Relaxed structures from a DFT study of these cases:
- an O vacancy near the interface of amorphous SiO2 on amorphous InGaZnO4
- an O vacancy with added 2 H near the interface of amorphous SiO2 on amorphous InGaZnO4

They can include metastable forms and reference structures, such as a clean host or a free molecule. Learned potentials proposed many of the starting structures, and made any amorphous part.

A periodic cell (Ga20H2In20O149Si35Zn20, charge +4), relaxed in HSE06:
246
Lattice="11 0 0 0 11 0 0 0 26.3236" pbc="T T T"
Si 9.268 10.078 0.079
O 7.574 9.963 0.211
O 9.719 0.536 0.434
O 6.682 1.901 0.38
O 4.593 10.309 0.351
Zn 8.812 2.142 0.623
O 4.621 3.767 0.579
Zn 0.472 5.797 0.559
O 1.574 7.472 0.552
Ga 6.249 0.177 0.727
O 2.09 2.516 0.76
O 1.917 10.409 0.819
In 5.439 5.788 0.901
O 9.581 5.984 1.083
O 10 9.045 1.138
O 6.783 7.377 1.153
Ga 0.876 8.844 1.836
Zn 3.03 3.915 1.921
In 8.741 7.575 1.993
In 1.789 1.049 2.183
O 1.088 4.793 2.244
O 9.168 3.127 2.252
Zn 4.48 9.579 2.443
O 6.075 10.95 2.52
O 4.378 5.505 2.689
O 2.538 8.565 2.838
Ga 10.727 3.696 2.944
O 6.098 2.996 3.245
O 10.846 7.602 3.16
O 0.662 10.422 3.169
O 3.424 0.056 3.274
O 3.26 2.675 3.419
O 0.643 2.211 3.627
Zn 7.927 2.565 3.573
Zn 3.605 7.111 3.59
Ga 5.59 4.639 3.822
Zn 0.781 6.036 3.832
O 8.177 8.603 3.774
In 5.002 1.348 3.885
Zn 7.383 10.389 3.873
O 5.036 8.419 3.989
O 7.071 5.752 4.051
Ga 2.197 9.939 4.15
O 8.599 0.867 4.317
O 10.286 4.68 4.539
Zn 6.663 7.565 4.61
In 10.663 0.654 4.733
O 2.414 6.247 4.9
In 9.956 8.259 4.932
Ga 2.449 2.318 5.022
O 6.082 0.08 5.263
O 1.837 0.632 5.455
O 4.842 4.777 5.519
In 8.368 5.144 5.554
O 7.368 3.241 5.684
O 2.727 9.085 5.68
Zn 4.969 9.451 5.748
O 4.257 2.114 5.843
O 10.861 9.846 5.816
Zn 10.846 3.717 6.221
Ga 3.131 5.015 6.166
O 0.253 7.037 6.223
O 1.865 3.629 6.263
O 8.648 7.191 6.26
In 7.891 1.241 6.378
O 10.127 1.916 6.374
Ga 1.984 7.582 6.437
O 6.133 7.993 6.614
Ga 5.681 3.543 6.694
O 8.298 10.287 7.013
In 2.019 10.53 7.243
Ga 4.526 1.073 7.362
O 9.489 4.83 7.357
O 3.193 6.437 7.369
Ga 7.66 8.618 7.523
O 4.282 10.268 7.454
Zn 10.098 9.904 7.623
O 6.127 1.883 7.691
O 6.597 4.901 7.731
Zn 5.322 6.59 7.699
Ga 10.151 6.662 7.671
O 4.022 3.963 7.937
O 1.688 8.616 8.171
O 2.895 1.3 8.309
Zn 10.418 1.718 8.333
O 0.386 0.036 8.491
O 8.471 2.151 8.522
Ga 2.472 3.077 8.468
O 9.36 8.18 8.537
Ga 8.052 4.011 8.584
O 0.676 3.197 8.886
O 0.524 6.103 8.938
O 4.491 7.713 9.242
O 6.977 9.174 9.234
In 2.43 6.995 9.36
In 4.938 9.708 9.408
Ga 6.861 1.519 9.553
Zn 4.938 4.121 9.729
Ga 10.995 4.606 9.832
O 5.192 0.688 9.864
Zn 1.012 9.563 9.905
O 9.151 4.712 9.951
O 6.694 3.361 10.1
O 6.704 6.356 10.342
O 3.191 3.1 10.361
In 8.61 9.01 10.506
O 3.846 5.668 10.642
O 2.88 10.067 10.557
In 3.237 1.082 10.683
Ga 5.136 6.992 10.841
O 10.36 10.141 10.792
O 7.699 0.848 11.105
Ga 8.222 5.829 11.064
O 1.562 7.89 11.129
O 9.886 2.386 11.461
O 9.351 7.184 11.528
O 0.802 4.836 11.565
Ga 10.592 0.707 11.698
Zn 2.792 4.446 11.707
In 7.795 2.767 11.953
O 4.862 8.393 11.995
O 1.313 1.497 12.206
In 0.322 6.809 12.439
O 7.662 9.173 12.422
Zn 0.268 3.201 12.496
In 2.862 8.949 12.533
O 7.893 4.778 12.557
O 3.844 0.519 12.652
Zn 8.042 0.071 12.94
O 5.761 2.507 12.915
H 8.64 5.001 13.158
O 10.028 0.005 13.358
Zn 8.693 7.795 13.424
Ga 5.951 9.043 13.379
Si 5.144 1.087 13.466
O 2.241 6.953 13.527
O 3.304 4.478 13.622
O 10.507 8.344 13.676
O 6.208 10.901 13.655
O 9.953 5.745 13.849
O 1.442 10.052 13.779
O 8.267 1.973 13.931
In 2.257 0.988 14.073
Si 10.855 9.831 14.149
Si 3.199 5.974 14.334
O 4.757 6.439 14.339
O 6.97 7.625 14.329
O 10.674 3.259 14.394
O 4.223 9.205 14.424
In 4.968 3.59 14.617
O 4.376 1.632 14.809
Si 9.288 2.471 15.028
Si 10.197 4.744 15.06
O 6.563 4.929 15.092
Si 6.133 6.543 15.179
H 7.45 4.553 15.414
O 8.826 3.981 15.625
O 10.34 9.982 15.676
O 1.773 1.847 15.816
O 2.882 5.721 15.879
Si 4.067 9.607 16.012
O 9.722 1.471 16.179
O 0.106 5.302 16.212
O 2.776 10.55 16.278
O 5.411 10.375 16.412
O 7.875 10.749 16.602
O 6.13 6.936 16.718
Si 9.475 10.928 16.671
O 4.391 3.797 16.828
Si 2.332 0.954 17.039
O 3.969 8.321 16.982
O 6.175 1.77 17.247
Si 6.479 0.147 17.314
Si 3.34 5.046 17.269
O 3.626 1.522 17.834
Si 0.483 5.25 17.79
Si 5.007 7.404 17.822
Si 4.865 2.519 17.856
O 1.966 4.56 17.936
O 1.238 0.769 18.178
O 4.194 6.044 18.189
O 9.943 10.625 18.165
O 0.521 6.786 18.273
O 10.396 4.381 18.569
O 6.377 10.685 18.853
O 5.757 8.129 19.047
Si 10.915 0.559 19.066
O 10.062 1.903 19.3
O 5.176 3.17 19.273
O 2.501 7.952 19.589
Si 1.048 7.25 19.734
Si 10.258 3.394 19.853
Si 5.769 9.573 19.865
O 4.208 9.825 20.202
O 0.072 8.3 20.464
O 0.317 10.906 20.458
O 3.071 3.994 20.556
O 1.197 5.912 20.605
O 0.608 3.395 20.723
Si 4.656 3.811 20.674
O 9.008 3.88 20.75
Si 3.252 8.686 20.832
O 5.297 5.282 20.864
Si 1.68 4.491 21.177
Si 0.56 9.588 21.341
O 6.535 9.624 21.27
O 4.06 7.557 21.665
O 2.121 9.394 21.728
O 5.002 2.869 21.919
Si 4.997 6.312 22.078
Si 8.765 3.828 22.346
O 6.427 6.882 22.505
O 7.515 2.882 22.664
O 10.77 9.729 22.714
O 1.803 4.678 22.766
O 8.867 7.946 22.82
Si 6.658 10.255 22.785
O 5.978 0.716 22.893
Si 6.049 2.311 23.011
O 8.494 5.309 22.977
O 8.252 10.495 22.995
O 10.129 3.344 23.052
Si 7.849 6.773 23.215
O 4.299 5.454 23.282
Si 9.36 9.397 23.374
Si 2.866 5.009 23.922
O 6.041 9.313 23.926
O 5.636 2.808 24.504
Si 10.545 3.412 24.614
O 2.922 3.652 24.82
O 2.405 6.31 24.782
O 7.642 6.843 24.834
O 0.692 2.305 24.868
O 9.573 9.399 24.97
O 2.838 9.067 25.133
O 2.949 0.89 25.211
O 10.893 4.906 25.191
O 9.12 3.18 25.386
Si 2.195 2.337 25.46
In 8.717 5.246 25.728
In 6.324 8.348 25.657
Si 2.783 7.551 25.751
Si 3.059 10.447 25.974
Si 5.889 3.196 26.051
O 6.832 4.527 26.239
O 4.347 7.293 26.239

A periodic cell (Ga20H2In20O149Si35Zn20, charge +2), relaxed in HSE06:
246
Lattice="11 0 0 0 11 0 0 0 26.3236" pbc="T T T"
O 4.787 10.268 0.021
Si 9.339 10.064 0.073
O 7.649 9.946 0.193
O 9.805 0.515 0.447
O 6.767 1.875 0.481
O 1.595 7.466 0.516
Zn 8.878 2.108 0.598
O 4.69 3.714 0.604
Zn 0.469 5.795 0.567
Ga 6.294 0.131 0.713
O 2.192 2.474 0.742
O 2.15 10.406 0.818
In 5.427 5.768 0.883
O 9.562 6.006 1.014
O 6.685 7.418 1.099
O 10.045 9.002 1.108
In 8.649 7.589 1.845
Ga 0.941 8.736 1.868
Zn 3.024 3.869 1.956
In 1.88 0.991 2.181
O 9.095 3.211 2.171
O 1.084 4.735 2.192
O 6.01 10.808 2.477
O 4.317 5.437 2.652
Zn 4.567 9.425 2.678
O 2.695 8.483 2.843
Ga 10.719 3.622 2.854
O 10.986 7.509 3.083
O 0.72 10.276 3.118
O 6.006 2.879 3.222
O 0.5 2.047 3.38
Zn 7.855 2.498 3.407
O 3.153 2.564 3.444
O 3.47 10.964 3.361
O 8.184 8.594 3.607
Zn 3.667 7.015 3.722
Ga 5.538 4.553 3.779
Zn 0.826 5.929 3.849
Zn 7.395 10.333 3.802
O 7 5.66 3.883
In 4.987 1.258 3.989
O 8.546 0.866 4.216
O 5.12 8.276 4.229
Ga 2.209 9.855 4.151
O 10.363 4.556 4.478
In 10.616 0.632 4.644
Zn 6.846 7.473 4.76
In 9.964 8.189 4.755
O 2.407 6.185 4.955
Ga 2.478 2.232 5.129
O 6.17 10.983 5.242
In 8.418 4.998 5.286
O 1.696 0.586 5.426
O 4.752 4.647 5.454
O 7.299 3.237 5.632
O 2.612 9.06 5.719
O 10.5 9.866 5.731
O 8.586 6.998 5.793
O 4.179 1.944 5.898
Zn 5.04 9.437 5.903
O 0.201 7.059 6.141
In 7.872 1.253 6.306
O 10.056 1.869 6.315
O 1.807 3.591 6.252
Zn 10.809 3.666 6.287
Ga 3.11 4.971 6.257
Ga 1.922 7.552 6.502
Ga 5.646 3.565 6.698
O 6.194 8.051 6.845
O 9.4 4.836 7.243
In 1.938 10.524 7.262
O 3.159 6.442 7.415
Ga 10.007 6.65 7.502
O 4.206 10.253 7.521
O 8.094 10.549 7.513
Ga 4.407 1.084 7.613
O 6.075 1.885 7.555
Zn 9.961 9.848 7.585
O 6.458 4.965 7.723
Zn 5.246 6.659 7.832
O 3.919 3.938 7.9
Ga 7.467 8.838 7.904
O 1.607 8.633 8.192
O 2.664 1.314 8.264
Zn 10.305 1.677 8.323
O 9.169 8.124 8.27
O 8.427 2.31 8.45
Ga 2.327 3.094 8.48
Ga 7.956 4.127 8.502
O 0.247 10.975 8.47
O 0.499 3.262 8.798
O 0.415 6.149 8.783
Ga 6.759 1.555 9.302
O 4.377 7.747 9.333
In 2.268 7.039 9.42
O 6.793 9.134 9.619
In 4.704 9.763 9.618
O 4.956 0.837 9.65
Ga 10.81 4.71 9.722
Zn 4.795 4.223 9.798
O 8.966 4.929 9.85
O 6.534 3.341 9.957
Zn 0.884 9.7 10.03
O 3.05 3.19 10.291
O 6.354 6.061 10.633
O 3.551 5.75 10.694
O 2.814 10.191 10.708
O 7.533 0.778 10.774
In 8.32 9.824 10.826
In 3.04 1.218 10.897
O 10.287 10.415 10.937
Ga 4.91 7.016 10.986
Ga 8.077 5.973 11.1
O 1.396 8.013 11.157
O 0.468 4.982 11.447
O 9.634 2.463 11.639
Zn 2.387 4.459 11.628
O 9.111 7.345 11.646
In 7.601 2.704 11.689
Ga 10.58 0.93 11.973
O 4.732 8.579 11.962
O 1.262 1.642 12.055
O 8.132 4.644 12.446
In 0.162 6.921 12.482
Zn 10.28 3.95 12.726
In 2.698 8.919 12.722
O 7.622 9.566 12.771
O 3.657 1.358 12.919
O 6.019 2.708 12.963
H 7.662 4.886 13.279
Ga 5.795 9.252 13.381
O 2.639 4.3 13.543
Zn 8.513 7.953 13.453
O 5.948 0.15 13.565
O 9.937 0.086 13.556
Si 5.097 1.533 13.61
O 2.15 6.906 13.55
O 1.357 10.094 13.748
Zn 7.944 0.227 13.811
O 10.349 8.39 13.801
O 10.19 5.595 13.874
In 1.955 2.229 13.995
O 4.616 6.158 13.985
O 6.689 7.68 14.099
O 10.847 2.757 14.217
Si 3.049 5.733 14.24
Si 10.848 9.872 14.224
O 4.174 9.27 14.446
O 8.211 2.039 14.548
O 6.893 5.127 14.734
Si 5.969 6.438 14.865
O 4.893 2.089 15.103
Si 9.636 2.527 15.246
In 6.569 3.215 15.222
Si 9.854 5.441 15.449
O 9.133 3.99 15.784
O 3.033 5.596 15.844
O 10.445 9.989 15.8
H 8.98 6.526 15.922
O 2.058 2.167 15.982
Si 4.09 9.755 16.011
O 0.242 5.396 16.257
O 5.514 10.482 16.327
O 2.838 10.701 16.312
O 9.99 1.507 16.43
O 5.88 6.845 16.425
O 8.01 10.844 16.561
Si 9.634 10.964 16.785
O 3.994 8.506 17.018
Si 2.473 1.092 17.077
O 4.591 3.873 17.157
Si 6.586 0.202 17.271
O 6.354 1.861 17.312
Si 3.451 5.047 17.296
Si 5.014 7.445 17.672
Si 0.59 5.284 17.817
O 3.791 1.488 17.963
Si 4.984 2.537 18.006
O 2.062 4.611 17.995
O 1.314 0.883 18.177
O 4.16 6.183 18.2
O 10.029 10.625 18.297
O 0.564 6.807 18.365
O 10.49 4.398 18.59
O 5.916 8.135 18.847
O 6.49 10.699 18.789
Si 0.042 0.607 19.116
O 10.137 1.912 19.405
O 5.387 2.967 19.495
O 2.579 8.005 19.597
Si 5.913 9.524 19.749
Si 1.152 7.273 19.783
Si 10.337 3.43 19.875
O 4.37 9.781 20.16
O 3.173 3.936 20.527
O 0.197 8.324 20.544
O 0.514 10.943 20.489
O 0.688 3.436 20.741
O 1.37 5.949 20.665
Si 4.744 3.733 20.763
O 9.087 3.945 20.772
Si 3.386 8.69 20.819
O 5.379 5.212 20.909
O 6.708 9.577 21.147
Si 1.806 4.489 21.163
Si 0.726 9.623 21.375
O 4.181 7.536 21.632
O 2.294 9.424 21.75
O 4.98 2.877 22.096
Si 5.103 6.295 22.077
Si 8.827 3.848 22.362
O 6.556 6.856 22.439
O 7.551 2.924 22.653
O 10.921 9.746 22.744
Si 6.802 10.22 22.662
O 6.119 0.684 22.783
O 1.942 4.62 22.755
O 8.999 7.929 22.837
O 8.392 10.482 22.891
Si 6.128 2.266 23.045
O 10.188 3.326 23.045
O 8.578 5.308 23.071
Si 7.931 6.801 23.238
O 4.403 5.502 23.329
Si 9.487 9.4 23.352
O 6.193 9.256 23.782
Si 2.96 5.013 23.924
O 5.761 2.655 24.578
Si 10.612 3.404 24.607
O 2.405 6.314 24.726
O 3.024 3.671 24.842
O 7.658 6.887 24.841
O 0.781 2.325 24.853
O 9.659 9.44 24.945
O 3.017 0.893 25.133
O 2.855 9.059 25.07
O 10.93 4.901 25.181
Si 2.288 2.337 25.446
O 9.181 3.146 25.362
In 6.242 8.412 25.605
In 8.736 5.222 25.66
Si 2.788 7.551 25.7
Si 3.182 10.444 25.886
Si 5.969 3.147 26.104
O 6.868 4.513 26.223
O 4.344 7.259 26.169

A periodic cell (Ga20H2In20O149Si35Zn20), relaxed in HSE06:
246
Lattice="11 0 0 0 11 0 0 0 26.3236" pbc="T T T"
Si 9.318 10.074 0.033
O 7.625 9.969 0.121
O 9.761 0.545 0.348
O 6.726 1.905 0.451
O 1.55 7.518 0.521
Zn 8.853 2.136 0.604
O 4.639 3.767 0.569
Zn 0.435 5.825 0.579
Ga 6.29 0.157 0.7
O 2.17 2.515 0.707
O 2.175 10.472 0.808
In 5.391 5.816 0.911
O 9.527 6.066 0.982
O 6.635 7.479 1.11
O 9.995 9.045 1.116
In 8.612 7.62 1.859
Ga 0.932 8.731 1.92
Zn 3.006 3.886 1.967
In 1.933 1.024 2.186
O 9.06 3.234 2.164
O 1.07 4.759 2.176
O 6.052 10.777 2.454
O 4.316 5.431 2.669
Zn 4.619 9.4 2.723
Ga 10.7 3.633 2.833
O 2.714 8.48 2.847
O 10.976 7.508 3.086
O 0.753 10.27 3.114
O 5.996 2.86 3.176
O 0.453 2.027 3.276
O 3.147 2.524 3.409
O 3.525 10.947 3.35
Zn 7.862 2.538 3.474
O 8.174 8.571 3.635
Ga 5.558 4.53 3.786
Zn 3.675 7.012 3.754
Zn 7.43 10.328 3.816
O 7.012 5.649 3.894
Zn 0.826 5.93 3.89
In 5.038 1.231 4.013
O 8.564 0.867 4.209
Ga 2.248 9.874 4.159
O 5.139 8.246 4.258
O 10.337 4.588 4.43
In 10.648 0.636 4.612
Zn 6.849 7.436 4.828
In 9.965 8.187 4.775
O 2.42 6.2 4.968
Ga 2.547 2.217 5.146
O 6.196 10.925 5.241
In 8.4 4.978 5.348
O 1.734 0.567 5.394
O 4.767 4.6 5.437
O 7.321 3.189 5.562
O 2.63 9.064 5.726
O 10.421 9.899 5.717
O 8.608 6.978 5.816
O 4.226 1.866 5.908
Zn 5.082 9.386 5.952
O 1.803 3.632 6.051
O 0.231 7.092 6.133
Zn 10.867 3.689 6.207
In 7.952 1.257 6.319
O 10.148 1.887 6.254
Ga 3.128 4.958 6.273
Ga 1.958 7.552 6.528
Ga 5.615 3.547 6.757
O 6.209 7.978 6.899
O 9.492 4.801 7.228
In 2.035 10.534 7.271
O 3.192 6.455 7.424
Ga 10.04 6.646 7.497
O 6.143 1.869 7.57
Zn 9.967 9.905 7.607
O 4.262 10.178 7.57
O 8.062 10.552 7.557
Ga 4.523 1.001 7.687
O 6.567 4.932 7.658
O 3.905 3.936 7.781
Ga 7.499 8.803 7.92
Zn 5.296 6.575 8.01
O 9.226 8.146 8.234
O 1.681 8.646 8.225
O 2.781 1.302 8.288
Zn 10.474 1.731 8.273
O 8.562 2.216 8.335
O 0.327 10.996 8.414
Ga 7.994 4.02 8.513
Ga 2.53 3.075 8.642
O 0.44 6.17 8.748
O 0.685 3.279 8.831
Ga 6.952 1.39 9.287
In 2.317 7.015 9.442
O 4.454 7.597 9.534
O 6.859 9.012 9.642
O 5.117 0.708 9.664
Ga 10.827 4.714 9.651
In 4.796 9.617 9.717
O 8.98 4.961 9.79
O 6.838 3.205 9.879
Zn 0.947 9.667 9.979
O 3.311 3.119 10.397
Zn 5.174 3.929 10.571
O 7.717 0.608 10.773
O 6.154 5.745 10.848
O 3.295 5.769 10.816
O 2.923 10.167 10.778
O 10.329 10.313 10.838
In 8.385 9.57 10.932
In 3.243 1.157 11.085
Ga 7.976 5.773 11.136
O 1.382 8.051 11.149
O 9.831 2.468 11.357
O 0.441 4.993 11.377
Ga 4.745 6.793 11.379
O 8.925 7.284 11.54
Zn 2.293 4.335 11.592
Ga 10.63 0.872 11.813
In 7.807 2.487 11.756
O 1.341 1.533 12.008
O 4.741 8.536 12.12
O 5.736 2.702 12.155
In 0.229 6.91 12.445
O 7.998 4.497 12.503
Zn 10.249 3.954 12.596
In 2.669 8.945 12.744
O 7.492 9.392 12.84
O 3.687 1.505 13.156
O 4.658 5.786 13.286
O 9.878 0.026 13.355
Zn 8.428 7.728 13.394
Si 5.235 1.884 13.491
O 2.47 4.242 13.513
O 2.239 6.897 13.504
Ga 5.642 9.473 13.538
O 5.956 0.403 13.556
O 10.271 8.357 13.675
O 1.27 10.079 13.741
Zn 7.908 0.11 13.797
O 10.244 5.607 13.754
O 8.226 2.036 13.939
In 6.402 4.655 13.905
In 1.846 2.203 13.989
Si 3.167 5.645 14.009
O 10.794 2.766 14.082
Si 10.741 9.845 14.109
O 3.912 9.549 14.45
O 7.383 6.439 14.512
O 5.526 2.966 14.65
Si 9.419 2.549 14.915
O 6.305 8.73 15.06
Si 9.923 5.353 15.319
O 8.954 4.032 15.435
O 3.38 5.617 15.618
Si 7.08 7.523 15.72
O 10.252 10.019 15.66
O 2.183 2.072 15.936
H 9.341 6.468 16.037
O 0.314 5.076 16.098
Si 3.993 9.829 16.057
O 9.719 1.57 16.162
H 8.35 8.046 16.24
O 5.229 10.849 16.298
O 7.833 10.862 16.436
Si 9.45 0.04 16.609
O 2.676 10.57 16.631
O 6.261 6.82 16.914
O 4.224 8.527 16.985
O 4.623 3.87 17.13
Si 3.545 5.053 17.126
Si 6.457 0.262 17.229
Si 2.441 1.097 17.157
O 6.336 1.853 17.464
Si 0.655 5.2 17.657
O 2.141 4.587 17.787
Si 5.066 7.443 17.821
O 3.739 1.565 18.029
Si 4.991 2.579 18.011
O 4.096 6.202 18.121
O 0.65 6.761 18.142
O 9.904 10.774 18.12
O 1.19 1.099 18.186
O 10.546 4.419 18.537
O 6.426 10.539 18.675
Si 10.886 0.701 19.019
O 5.74 8.076 19.164
O 9.986 1.988 19.403
O 5.349 3.041 19.517
O 2.564 8.054 19.5
Si 1.152 7.267 19.588
Si 10.282 3.501 19.836
Si 5.816 9.578 19.811
O 4.279 9.905 20.221
O 0.132 8.292 20.323
O 0.302 10.924 20.354
O 3.086 3.904 20.54
O 1.351 5.96 20.505
O 0.605 3.471 20.747
O 9.056 4.079 20.738
Si 4.668 3.789 20.75
Si 3.287 8.759 20.769
O 5.221 5.305 20.877
Si 1.735 4.53 21.122
Si 0.566 9.596 21.206
O 6.643 9.733 21.182
O 4.043 7.624 21.65
O 2.124 9.458 21.632
O 4.941 2.975 22.109
Si 4.978 6.377 22.052
Si 8.779 3.916 22.321
O 6.445 6.909 22.409
O 7.525 2.951 22.577
O 10.774 9.694 22.585
O 1.849 4.764 22.709
Si 6.718 10.302 22.715
O 8.864 7.961 22.822
O 6.046 0.767 22.869
Si 6.094 2.359 23.042
O 10.131 3.401 23.028
O 8.306 10.533 22.989
O 8.473 5.35 23.061
Si 7.805 6.832 23.227
O 4.316 5.58 23.319
Si 9.402 9.411 23.336
O 6.087 9.292 23.779
Si 2.873 5.083 23.899
O 5.774 2.809 24.564
Si 10.554 3.447 24.593
O 2.336 6.367 24.74
O 0.726 2.366 24.828
O 2.948 3.716 24.776
O 7.543 6.903 24.831
O 9.687 9.421 24.917
O 2.98 0.941 25.087
O 2.826 9.105 25.064
O 10.881 4.94 25.174
O 9.127 3.185 25.35
Si 2.24 2.381 25.417
In 8.687 5.266 25.649
In 6.168 8.459 25.611
Si 2.742 7.602 25.708
Si 3.172 10.502 25.862
Si 5.946 3.205 26.119
O 4.293 7.295 26.177
O 6.859 4.556 26.311
O 4.783 10.328 26.287

A periodic cell (Ga20H2In20O149Si35Zn20), relaxed in HSE06:
246
Lattice="11 0 0 0 11 0 0 0 26.3236" pbc="T T T"
O 6.899 4.566 0.047
Si 9.337 10.091 0.049
O 7.646 9.983 0.148
O 9.781 0.564 0.353
O 6.727 1.907 0.427
O 1.573 7.517 0.535
Zn 8.857 2.151 0.576
O 4.658 3.79 0.564
Zn 0.466 5.828 0.566
Ga 6.288 0.163 0.715
O 2.184 2.53 0.721
O 2.17 10.48 0.835
In 5.411 5.824 0.944
O 9.567 6.077 0.995
O 6.687 7.465 1.102
O 10.022 9.068 1.133
In 8.655 7.625 1.879
Ga 0.923 8.754 1.927
Zn 3 3.901 1.987
O 9.046 3.259 2.134
In 1.919 1.045 2.203
O 1.06 4.771 2.181
O 6.033 10.794 2.472
O 4.295 5.446 2.68
Zn 4.596 9.425 2.745
Ga 10.677 3.654 2.829
O 2.693 8.502 2.864
O 10.939 7.549 3.115
O 0.726 10.289 3.146
O 5.953 2.868 3.178
O 0.427 2.046 3.275
O 3.115 2.538 3.437
Zn 7.83 2.58 3.435
O 3.507 10.965 3.394
O 8.141 8.583 3.627
Ga 5.53 4.537 3.805
Zn 3.639 7.024 3.77
Zn 7.435 10.353 3.812
O 6.981 5.659 3.896
Zn 0.785 5.953 3.871
In 5.025 1.243 4.059
O 8.528 0.923 4.184
Ga 2.222 9.891 4.18
O 5.102 8.263 4.289
O 10.302 4.615 4.423
In 10.609 0.663 4.613
Zn 6.822 7.453 4.819
In 9.912 8.221 4.809
O 2.367 6.206 4.964
Ga 2.506 2.215 5.168
O 6.217 10.934 5.269
O 1.672 0.574 5.431
O 4.731 4.604 5.449
In 8.363 4.995 5.372
O 7.28 3.216 5.55
O 2.525 9.071 5.747
O 10.118 9.99 5.742
O 8.546 6.996 5.826
O 4.171 1.843 5.94
Zn 5.08 9.398 5.981
O 1.773 3.627 6.098
O 10.111 1.937 6.234
Zn 10.832 3.743 6.203
O 0.156 7.134 6.164
In 7.929 1.289 6.3
Ga 3.088 4.974 6.276
Ga 1.889 7.555 6.541
Ga 5.585 3.554 6.773
O 6.186 8.011 6.955
O 9.459 4.832 7.248
In 2.023 10.547 7.316
O 3.071 6.444 7.438
Ga 9.97 6.68 7.533
O 6.129 1.889 7.551
O 4.201 10.179 7.556
Ga 4.53 0.988 7.736
O 6.547 4.928 7.683
Zn 9.89 9.986 7.671
O 3.892 3.962 7.785
O 7.898 10.697 7.793
Ga 7.433 8.856 8.003
Zn 5.343 6.547 8.084
Zn 10.488 1.801 8.248
O 9.172 8.221 8.233
O 8.579 2.238 8.329
O 1.6 8.666 8.255
O 0.294 0.052 8.401
O 2.784 1.321 8.395
Ga 2.508 3.126 8.635
Ga 7.941 3.999 8.57
O 0.324 6.221 8.824
O 0.669 3.34 8.871
Ga 7.057 1.21 9.204
In 2.248 7.022 9.442
O 4.401 7.54 9.504
O 5.158 0.624 9.625
Ga 10.748 4.742 9.714
O 6.821 8.941 9.734
O 8.897 4.981 9.839
In 4.768 9.55 9.776
O 6.81 3.078 9.871
Zn 0.888 9.62 9.999
O 3.311 3.134 10.389
Zn 5.169 3.837 10.541
O 6.069 5.67 10.739
O 2.86 10.128 10.714
O 7.725 0.539 10.81
O 3.135 5.776 10.831
O 10.285 10.302 10.823
In 3.127 1.128 10.903
In 8.365 9.489 11.02
Ga 7.856 5.762 11.204
O 1.362 8.039 11.207
O 9.761 2.496 11.351
Ga 4.664 6.696 11.36
O 0.345 4.97 11.464
Zn 2.22 4.269 11.59
In 7.75 2.446 11.716
O 8.707 7.303 11.659
Ga 10.571 0.896 11.753
O 1.281 1.573 11.876
O 4.701 8.515 11.998
O 5.709 2.67 12.237
O 7.913 4.455 12.538
In 0.369 6.812 12.576
Zn 10.069 3.993 12.666
In 2.674 8.99 12.714
O 3.599 1.315 12.989
O 7.566 9.428 12.999
O 4.62 5.602 13.128
O 9.922 0.076 13.363
Si 5.113 1.675 13.436
O 5.915 0.256 13.451
O 2.412 4.196 13.517
O 2.294 6.878 13.539
Zn 8.594 7.823 13.541
O 10.455 8.428 13.542
Ga 5.671 9.31 13.457
O 1.364 10.229 13.742
Zn 7.898 0.177 13.804
In 1.826 2.1 13.911
In 6.204 4.295 13.915
O 10.092 5.694 13.882
O 8.206 2.068 14.041
O 10.797 2.737 14.017
Si 3.193 5.572 13.963
Si 10.834 9.908 14.067
O 6.024 7.784 14.401
O 3.987 9.476 14.435
O 5.27 2.637 14.695
Si 9.498 2.485 14.957
H 8.332 7.653 15.215
O 6.99 5.497 15.298
Si 9.954 5.321 15.467
O 3.544 5.591 15.543
Si 6.923 7.06 15.471
O 9.183 3.91 15.646
O 10.326 9.913 15.626
O 2.163 2.05 15.877
Si 4.059 9.781 16.032
O 9.847 1.437 16.129
O 0.454 5.214 16.086
O 5.424 10.645 16.224
H 9.299 6.33 16.292
O 7.938 10.745 16.479
O 2.773 10.58 16.561
Si 9.557 10.93 16.609
O 6.671 7.497 16.997
O 4.245 8.51 17.008
Si 2.504 1.096 17.094
O 4.726 3.82 17.056
Si 3.76 5.09 17.059
Si 6.55 0.183 17.232
O 6.409 1.779 17.411
Si 0.816 5.279 17.647
O 2.342 4.769 17.778
Si 5.283 7.584 17.829
O 3.826 1.538 17.939
Si 5.081 2.546 17.951
O 4.537 6.177 17.963
O 10.038 10.7 18.119
O 1.301 1.058 18.175
O 0.711 6.819 18.174
O 10.754 4.403 18.504
O 6.448 10.551 18.713
Si 10.99 0.677 19.001
O 10.094 1.981 19.333
O 5.751 8.121 19.288
O 5.4 3.037 19.463
O 2.641 8.036 19.546
Si 1.207 7.284 19.632
Si 10.406 3.488 19.788
Si 5.852 9.631 19.89
O 4.315 9.945 20.309
O 0.191 8.309 20.367
O 0.39 10.94 20.367
O 3.155 3.932 20.509
O 1.38 5.953 20.521
Si 4.738 3.792 20.709
O 9.162 4.063 20.673
O 0.694 3.438 20.75
Si 3.344 8.76 20.819
O 5.293 5.306 20.876
Si 1.802 4.525 21.121
Si 0.624 9.618 21.24
O 6.701 9.814 21.238
O 4.083 7.615 21.697
O 2.172 9.45 21.681
O 5.003 2.966 22.064
Si 5.036 6.37 22.061
Si 8.85 3.94 22.257
O 6.49 6.938 22.412
O 7.581 2.992 22.522
O 10.816 9.744 22.609
O 1.922 4.757 22.707
O 8.903 8.007 22.82
Si 6.77 10.353 22.779
O 6.105 0.815 22.953
Si 6.158 2.413 23.034
O 10.18 3.42 23.006
O 8.549 5.388 22.958
O 8.357 10.58 23.052
Si 7.868 6.845 23.2
O 4.382 5.564 23.33
Si 9.447 9.442 23.36
O 6.131 9.324 23.82
Si 2.934 5.078 23.907
O 5.839 2.918 24.54
Si 10.576 3.467 24.576
O 0.744 2.386 24.837
O 2.982 3.709 24.783
O 2.391 6.36 24.752
O 7.602 6.884 24.806
O 9.72 9.42 24.945
O 2.985 0.942 25.111
O 2.835 9.108 25.089
O 10.898 4.958 25.165
O 9.141 3.203 25.322
Si 2.256 2.389 25.43
In 6.217 8.446 25.622
In 8.712 5.275 25.673
Si 2.771 7.602 25.726
Si 3.176 10.505 25.89
Si 5.971 3.236 26.118
O 4.324 7.309 26.203
O 4.782 10.332 26.318
